Relaxed structures: amorphous Si57Al27Y16 oxynitride with 35% N

A learned potential made each cell by melting and quenching, and DFT then relaxed it at 0 K.

A cell of the glass, with its volume free (Al11N21O40Si23Y6), relaxed in r2SCAN+rVV10:
101
Lattice="10.5286 0 0 0 10.5286 0 0 0 10.5286" pbc="T T T"
O 0.286 7.421 0.005
O 6.982 10.33 0.035
Si 3.639 4.729 0.279
O 3.681 1.704 0.467
Al 8.103 3.523 0.491
N 4.889 5.781 0.488
Si 6.896 8.762 0.458
Al 1.1 3.808 0.585
N 7.784 5.138 1.145
O 0.741 2.226 1.334
O 8.201 8.201 1.349
N 9.981 10.238 1.331
N 3.142 9.868 1.461
N 2.861 4.09 1.636
O 5.685 8.577 1.564
O 8.688 2.323 1.699
O 0.297 4.892 1.745
Si 10.054 1.337 1.822
Si 3.794 0.909 1.851
Al 4.858 6.894 1.917
Si 8.882 9.388 2.29
N 3.108 7.093 2.436
O 5.28 0.847 2.569
Al 1.885 5.686 2.577
Si 7.311 5.413 2.669
O 7.612 10.347 2.726
Si 2.986 8.753 2.836
Al 5.906 9.716 3.031
O 2.895 1.663 3.098
Si 2.824 3.314 3.133
O 6.103 6.421 3.111
O 6.662 4.013 3.407
O 9.912 1.056 3.479
Al 10.195 4.738 3.479
O 0.477 6.449 3.521
O 8.561 5.823 3.663
Y 7.816 2.053 3.773
N 9.499 8.886 3.847
N 1.645 8.951 3.862
N 4.253 9.336 3.866
N 1.691 4.254 3.953
O 4.177 3.495 4.132
Si 0.342 7.89 4.135
O 6.724 8.756 4.456
N 9.455 3.429 4.565
Si 9.734 10.447 4.626
Si 5.634 3.93 4.691
O 6.15 2.54 5.395
Y 7.39 6.627 5.367
N 8.299 0.372 5.544
Y 4.011 1.484 5.467
Si 4.344 9.037 5.501
Si 1.544 9.332 5.53
O 0.536 0.078 5.552
Al 1.779 4.043 5.779
N 5.618 5.143 5.838
Si 7.083 9.58 5.819
O 4.283 7.473 5.895
N 0.679 7.85 5.878
Si 9.456 3.925 6.153
O 2.954 9.752 6.207
N 5.474 10.05 6.291
O 2.387 2.512 6.395
O 8.112 4.771 6.516
N 0.31 4.948 6.548
Si 4.399 6.012 6.53
O 3.007 5.128 6.626
N 7.698 8.39 6.837
Si 0.44 6.583 7.021
Si 8.747 0.866 7.203
N 9.38 2.524 7.352
O 9.73 10.073 7.547
O 4.737 1.829 7.633
Y 6.664 3.46 7.745
O 9.658 7.087 7.89
Si 8.965 8.63 7.885
Al 5.424 0.244 7.999
N 7.245 0.757 8.073
O 4.495 6.23 8.174
O 1.654 6.745 8.165
Al 2.891 5.251 8.445
O 7.018 5.192 8.921
Y 2.973 1.827 8.953
Si 10.009 2.656 9.001
O 4.149 10.214 9.203
O 1.068 2.939 9.314
O 3.846 3.91 9.305
Al 5.757 6.2 9.505
O 9.007 8.873 9.495
Si 7.695 1.012 9.708
N 9.408 1.192 9.669
O 1.558 10.312 9.68
O 6.686 7.68 9.821
O 9.427 3.953 9.857
Si 1.653 6.994 9.897
O 7.047 2.494 10.019
O 2.884 8.035 10.022
Al 10.304 10.082 10.061
N 2.12 5.39 10.157
Y 8.837 6.416 10.175
Si 2.967 9.639 10.272

A cell of the glass, with its volume free (Al11N22O40Si23Y7), relaxed in r2SCAN+rVV10:
103
Lattice="10.6469 0 0 0 10.6469 0 0 0 10.6469" pbc="T T T"
Al 6.163 10.192 0.049
O 10.44 4.905 0.086
N 7.548 0.824 0.309
Si 5.298 4.266 0.269
Si 0.091 9.773 0.327
N 9.444 2.707 0.384
Si 8.54 7.792 0.656
Si 2.495 7.975 0.891
N 1.699 2.945 1.032
Si 0.091 3.595 1.073
O 7.157 8.603 1.117
O 4.971 0.093 1.195
Si 8.763 1.406 1.328
O 1.136 8.903 1.307
O 10.061 0.245 1.361
O 3.839 8.463 1.624
O 5.109 3.889 1.836
O 2.313 6.536 1.805
O 9.263 7.142 1.899
Si 4.376 9.836 2.349
N 0.191 3.93 2.728
Si 1.775 3.125 2.769
O 8.571 1.756 2.902
Al 7.057 8.635 2.89
O 3.01 10.393 3.037
Y 0.102 6.292 3.148
O 7.088 4.792 3.228
Si 3.093 5.898 3.182
Si 5.512 4.373 3.308
O 8.47 9.664 3.336
Y 0.239 10.214 3.34
O 5.614 9.506 3.373
N 2.838 4.223 3.523
O 4.741 5.932 3.462
N 1.574 1.783 3.781
N 7.457 7.37 4.133
Si 2.667 0.654 4.387
O 5.349 3.238 4.449
Si 7.794 5.738 4.355
N 0.07 8.23 4.401
O 9.342 5.292 4.533
Y 7.611 0.654 4.615
N 2.126 6.359 4.551
Al 8.927 8.405 4.59
Y 10.128 3.074 4.713
O 9.956 0.706 5.062
O 4.084 0.76 5.176
Si 2.444 4.791 5.22
O 3.554 8.407 5.254
Al 1.747 8.117 5.38
N 1.701 10.225 5.376
O 7.043 5.492 5.765
Y 5.358 7.185 5.806
O 8.307 2.559 5.907
O 8.301 9.453 5.857
Al 4.756 3.135 6.114
N 1.331 3.894 6.091
O 3.899 4.821 6.069
Al 4.067 9.856 6.112
Si 0.392 0.22 6.196
O 5.717 9.171 6.473
O 6.515 0.914 6.611
O 0.754 1.566 7.07
Si 7.222 2.298 7.092
O 1.401 7.913 7.114
Si 1.848 2.832 7.32
N 6.127 3.531 7.335
N 3.515 2.38 7.394
Al 7.31 4.96 7.396
Si 8.797 9.272 7.368
O 10.214 10.109 7.403
O 8.921 7.66 7.555
O 3.948 7.357 7.847
N 3.816 10.164 7.949
Al 6.116 10.187 7.907
O 6.28 6.255 8.041
Y 4.251 5.093 8.349
N 9.046 4.928 8.383
O 7.811 9.921 8.418
O 8.039 2.068 8.537
O 2.06 5.634 8.517
Si 1.717 7.246 8.512
Si 3.98 1.118 8.597
Si 9.179 6.62 8.762
Si 3.999 8.666 8.852
Y 10.195 1.464 9.011
N 1.265 3.17 8.962
Al 0.494 4.885 9.029
O 0.136 6.818 9.128
N 5.627 0.996 9.184
N 5.576 8.793 9.526
Al 6.287 7.056 9.642
Si 6.888 1.968 9.844
N 2.588 8.057 9.827
O 0.7 10.557 9.775
O 2.963 1.296 9.85
N 3.922 3.773 10.093
N 8.093 6.672 10.104
Si 2.553 2.833 10.216
Al 8.537 4.356 10.22
N 6.802 3.625 10.333
O 5.317 5.886 10.537
O 9.52 8.832 10.522

A cell of the glass, with its volume free (Al11N21O40Si23Y6), relaxed in r2SCAN+rVV10:
101
Lattice="10.7578 0 0 0 10.7578 0 0 0 10.7578" pbc="T T T"
Si 3.45 2.761 0.05
O 0.781 0.449 0.136
O 4.116 1.183 0.052
Y 8.408 5.624 0.104
N 8.766 1.072 0.221
N 1.766 2.723 0.264
Si 5.163 7.098 0.423
O 3.675 6.527 0.5
Si 0.51 9.644 0.521
O 6.454 6.283 1.017
O 1.983 9.13 1.037
N 7.682 3.624 1.056
O 4.199 3.739 1.091
Y 1.586 6.351 1.098
Si 1.176 1.566 1.382
O 10.073 5.676 1.524
O 5.208 8.419 1.467
Y 3.984 10.179 1.531
Al 9.231 0.478 1.868
N 10.256 9.658 1.871
N 10.479 1.775 2.23
N 2.121 0.72 2.578
Si 3.818 4.3 2.591
Si 7.741 3.717 2.717
N 2.285 5.013 2.695
O 0.863 7.682 2.772
Si 10.143 8.359 2.995
Al 1.517 9.461 2.993
Y 6.176 7.028 3.127
O 6.609 2.681 3.243
Al 9.452 5.574 3.237
O 8.913 7.365 3.167
O 5.018 5.096 3.287
O 7.53 5.28 3.345
N 8.24 0.035 3.399
N 3.787 2.775 3.48
N 5.219 0.385 3.637
N 9.195 3.7 3.614
O 3.15 9.237 3.573
Si 10.391 2.567 3.723
Si 2.399 1.885 3.854
Si 5.258 2.098 3.871
Si 1.66 4.772 4.237
Si 6.758 10.518 4.181
N 1.2 3.05 4.27
O 6.536 8.927 4.402
N 10.641 9.316 4.398
Si 9.507 10.612 4.538
O 0.13 5.51 4.585
Al 3.87 10.284 4.737
O 10.033 1.369 4.902
O 2.684 0.859 5.181
O 5.526 2.565 5.445
O 2.642 5.339 5.358
N 5.396 6.724 5.375
Y 6.27 4.746 5.46
O 6.787 0.343 5.713
Al 5.927 8.328 5.983
N 9.139 6.934 6.067
Al 9.964 8.592 6.127
O 9.09 10.209 6.082
Si 10.315 5.74 6.202
Al 3.866 6.243 6.232
O 4.449 9.438 6.169
Si 6.438 1.695 6.538
N 7.94 2.436 6.827
Al 9.333 1.077 6.875
Al 1.964 1.173 6.878
O 9.836 4.329 6.901
O 0.844 6.223 7.027
O 4.516 4.7 7.065
O 2.61 2.706 7.32
O 0.267 1.421 7.384
O 7.419 5.098 7.434
N 3.165 7.548 7.515
N 6.865 8.288 7.501
O 5.339 1.436 7.642
Al 8.032 6.857 7.593
O 2.468 10.418 7.589
Si 8.46 3.832 7.697
O 10.735 8.671 7.654
Si 3.594 9.253 7.664
Si 3.458 3.884 7.998
Si 1.955 6.536 8.172
O 8.94 0.473 8.504
O 2.491 5.057 8.615
Si 6.13 8.77 8.927
N 4.726 9.781 8.892
Si 10.393 7.832 8.992
N 9.074 6.836 9.094
Al 5.018 0.895 9.242
O 4.09 3.155 9.338
N 8.783 3.448 9.353
Y 10.707 2.021 9.474
O 1.085 7.045 9.475
Si 7.955 0.255 9.736
O 5.686 7.41 9.686
O 6.715 1.476 9.819
O 7.2 9.618 9.912
O 10.419 8.992 10.131
Si 7.911 2.572 10.589

A cell of the glass, with its volume free (Al11N22O40Si23Y7), relaxed in r2SCAN+rVV10:
103
Lattice="10.708 0 0 0 10.708 0 0 0 10.708" pbc="T T T"
Si 8.376 8.365 0.078
N 1.194 8.912 0.099
O 3.194 5.043 0.237
Al 6.116 2.885 0.251
O 7.796 6.847 0.314
O 5.92 4.867 0.396
N 6.1 0.959 0.697
Al 4.723 8.644 0.66
Y 0.782 4.6 0.951
O 4.515 7.023 1.142
O 3.349 9.864 1.081
O 2.235 1.926 1.248
Si 4.559 5.42 1.157
O 7.514 3.059 1.324
N 9.07 8.849 1.573
Al 0.239 9.153 1.674
O 9.5 4.598 2.009
Al 2.779 0.538 2.101
N 5.831 9.275 2.055
O 0.934 0.007 2.22
Si 5.694 0.262 2.183
O 9.853 2.084 2.364
Si 8.623 3.24 2.438
N 4.3 4.523 2.546
O 1.737 5.849 2.701
Y 8.327 6.564 2.665
O 4.317 0.834 2.811
O 6.234 6.432 3.025
Al 8.043 9.738 3.002
Si 10.597 0.913 3.171
O 0.666 8.388 3.215
O 6.966 0.522 3.312
Si 2.902 4.841 3.342
Al 5.709 8.062 3.415
O 1.932 3.545 3.568
O 9.539 10.48 3.751
Al 0.761 6.785 3.873
N 7.931 3.269 4.016
O 7.42 8.499 4.118
O 9.895 6.187 4.177
Y 5.836 4.66 4.332
N 0.919 1.137 4.479
Al 7.004 1.772 4.625
O 3.429 5.598 4.733
N 4.231 8.271 4.668
O 5.357 2.453 4.836
Si 1.447 2.663 4.859
Y 0.597 9.612 5.103
O 7.401 5.918 5.306
O 3.945 0.347 5.351
Si 3.272 7.06 5.479
N 1.538 7.267 5.529
Y 9.092 4.604 5.56
O 0.359 3.539 5.673
O 2.753 2.627 5.826
Si 4.263 9.558 5.812
Si 4.21 1.889 5.867
O 7.208 0.987 6.199
Y 7.439 7.718 6.336
O 5.11 4.53 6.44
O 5.752 9.506 6.513
N 9.979 8.447 6.601
Si 0.466 7.181 6.924
O 3.07 9.332 6.932
N 3.955 6.972 7.09
O 7.682 3.757 7.192
Si 6.625 10.694 7.316
N 4.736 2.026 7.434
N 10.316 5.787 7.409
Si 4.339 5.397 7.596
Al 5.944 3.473 7.743
O 7.9 9.677 7.674
Y 0.943 3.923 7.777
Si 9.467 9.308 7.972
Si 3.136 8.123 8.118
O 10.298 10.684 8.14
N 3.001 4.663 8.228
N 1.443 7.728 8.292
O 7.589 6.812 8.365
N 9.775 2.619 8.574
Si 8.347 3.427 8.672
O 5.589 5.181 8.662
N 5.876 0.314 8.829
Al 9.256 6.296 8.858
Si 4.414 1.349 8.989
Si 9.858 1.113 9.273
O 6.932 2.866 9.291
N 9.569 8.264 9.402
N 2.825 0.59 9.539
O 8.485 4.82 9.553
N 3.79 8.629 9.593
Si 3.204 3.916 9.73
Al 6.881 5.784 9.788
Si 0.565 7.777 9.768
O 8.467 0.572 9.93
N 1.59 3.288 9.89
N 4.438 2.759 10
Si 6.897 0.145 10.186
O 0.127 6.265 10.305
O 7.052 9.209 10.343
Si 2.652 9.708 10.279
O 0.286 1.001 10.42
Si 1.766 1.707 10.422

A cell of the glass, with its volume free (Al11N21O40Si23Y6), relaxed in r2SCAN+rVV10:
101
Lattice="10.6696 0 0 0 10.6696 0 0 0 10.6696" pbc="T T T"
Si 0.757 6.487 0.05
Si 1.413 0.42 0.333
Si 3.208 4.685 0.348
O 8.067 6.046 0.321
N 2.455 6.216 0.285
Al 7.64 7.81 0.261
O 5.186 1.497 0.458
N 9.703 3.677 0.591
N 8.278 9.477 0.592
O 1.971 3.703 0.702
Si 6.386 2.401 1.026
Si 5.231 8.98 1.121
O 0.728 1.685 1.243
Si 9.142 5.17 1.206
O 6.116 7.625 1.196
Si 0.494 3.329 1.36
O 4.313 5.181 1.436
N 10.532 6.171 1.471
O 3.712 8.411 1.538
O 7.559 1.507 1.627
N 1.545 10.156 1.745
Al 7.534 10.475 1.902
Al 3.282 6.586 2.088
O 5.728 10.072 2.181
O 5.656 3.119 2.326
Si 2.471 9.045 2.512
O 8.506 4.889 2.699
Al 0.665 0.738 2.78
O 9.813 8.316 2.849
Y 6.21 5.491 2.947
Si 0.181 7.081 2.871
N 1.803 7.552 2.915
O 9.706 0.317 2.983
N 0.435 3.602 3.064
O 3.189 3.433 3.393
O 4.196 6.514 3.573
O 7.707 9.803 3.621
Si 4.735 2.968 3.709
Si 9.32 9.587 3.687
O 3.322 9.772 3.749
Si 1.728 3.047 4.019
Al 9.751 4.603 3.984
N 1.684 1.328 4.157
O 4.477 1.365 4.208
O 10.511 6.237 4.25
O 7.25 6.69 4.318
Si 3.066 0.503 4.631
Y 5.74 9.911 4.569
N 5.573 4.019 4.68
Al 3.804 6.926 5.234
O 9.914 9.515 5.156
O 5.273 7.947 5.355
O 1.589 3.554 5.546
O 9.174 3.976 5.467
Si 6.742 7.178 5.763
Y 0.313 7.687 6.105
O 2.68 8.05 6.1
N 3.125 0.075 6.245
O 6.363 0.356 6.244
Si 5.213 4.693 6.189
N 3.58 5.367 6.225
N 7.723 8.39 6.447
Y 8.591 0.028 6.665
Si 2.145 4.6 6.691
O 10.099 1.842 6.771
Si 9.019 3.124 6.815
N 6.287 5.897 6.801
O 7.679 2.231 6.914
Si 3.335 9.27 7.042
N 0.853 5.59 7.131
Al 5.999 1.788 7.213
O 0.542 9.662 7.204
Y 1.328 1.129 7.335
N 5.304 3.545 7.458
O 4.889 9.052 7.564
O 2.521 3.275 7.817
O 9.424 6.888 7.924
Si 8.205 8.041 7.991
Si 10.215 5.404 8.197
N 9.092 4.078 8.26
Si 4.049 3.025 8.447
N 4.618 1.407 8.537
O 2.625 9.115 8.545
O 8.956 9.421 8.532
Al 0.752 9.303 8.888
Y 6.275 5.322 8.977
Si 5.396 8.418 8.964
N 6.962 7.687 9.128
O 4.42 7.122 9.292
O 8.475 1.35 9.434
N 0.351 0.183 9.734
O 0.135 5.423 9.691
Al 2.756 7.629 9.697
O 4.081 4.073 9.756
Al 8.674 3.017 9.859
Si 4.466 0.595 10.006
N 0.946 7.948 9.978
Al 9.116 10.512 9.999
N 5.059 9.622 10.192
O 2.875 0.738 10.386
O 6.967 3.457 10.547

A cell of the glass, with its volume free (Al10N21O38Si22Y7), relaxed in r2SCAN+rVV10:
98
Lattice="10.5104 0 0 0 10.5104 0 0 0 10.5104" pbc="T T T"
Si 0.356 0.727 0.019
Y 1.42 4.325 0.136
N 7.188 7.917 0.056
O 8.222 3.184 0.262
Al 0.95 7.229 0.276
Si 8.597 4.761 0.479
O 4.171 0.228 0.553
O 9.756 7.716 0.666
O 0.46 2.183 0.895
O 10.115 4.891 0.908
O 5.208 5.894 0.957
Al 4.753 4.167 1.063
N 7.636 0.512 1.216
O 2.003 6.25 1.321
O 0.277 10.141 1.299
O 3.175 3.527 1.389
O 7.661 5.457 1.614
Y 3.654 7.39 2.043
Y 8.106 8.793 2.111
Si 4.22 10.482 2.246
Si 0.172 2.324 2.513
O 5.699 3.669 2.461
Si 1.216 10.061 2.639
N 2.825 9.568 2.666
O 0.946 3.733 2.817
N 5.481 9.419 2.757
Al 8.018 1.203 2.867
Al 2.665 2.73 2.91
Al 6.466 5.328 2.89
O 9.176 2.501 2.952
N 1.328 1.239 3.183
N 4.143 1.488 3.161
O 4.775 5.951 3.449
Si 5.43 2.514 3.658
O 9.01 10.496 3.703
O 6.919 2.017 3.942
N 0.498 8.967 3.944
O 0.492 6.05 4.117
N 7.16 7.871 4.11
O 2.601 4.163 4.311
Si 0.941 4.497 4.353
Si 5.947 9.08 4.398
N 7.328 5.133 4.488
Al 4.181 4.892 4.718
O 2.553 7.392 4.82
Si 0.922 7.481 4.815
Y 2.735 0.104 4.935
O 4.969 3.37 4.93
Si 9.995 10.009 4.946
Si 7.512 6.606 5.144
O 6.707 10.364 5.079
O 10.467 3.614 5.258
Y 8.276 3.346 5.42
N 4.723 8.824 5.706
O 0.613 0.4 5.776
Al 3.728 7.373 6.117
N 8.944 9.436 6.175
N 4.292 0.837 6.302
O 4.393 5.725 6.253
N 0.297 7.601 6.415
Si 7.6 10.478 6.459
O 8.389 1.407 6.586
O 1.553 5.221 6.669
O 2.632 2.826 6.76
N 8.034 6.794 6.762
Si 9.256 8.009 7.005
Si 4.953 9.962 7.062
Si 4.032 2.147 7.238
O 7.77 4.176 7.376
O 5.285 3.305 7.568
Al 1.265 6.656 7.646
Y 10.476 1.475 7.702
Si 1.962 4.031 7.652
O 2.905 7.406 7.701
N 6.541 9.973 7.669
Al 4.701 5.052 7.884
Si 7.595 5.604 8.058
O 0.784 3.394 8.536
O 3.145 4.627 8.648
O 9.267 8.219 8.633
N 4.021 9.757 8.551
N 5.985 6.061 8.66
N 4.073 1.824 8.938
Si 5.56 2.581 9.125
Al 3.277 8.251 9.209
O 0.909 6.271 9.294
O 6.792 1.573 9.411
N 1.624 0.639 9.454
N 8.501 5.754 9.521
Si 3.278 0.461 9.56
N 9.446 0.919 9.626
Si 8.715 7.397 9.942
Y 6.119 9.862 9.885
O 5.571 3.754 10.15
Si 5.894 6.795 10.212
O 4.647 7.88 10.274
O 2.092 8.476 10.415
Si 8.135 1.587 10.463
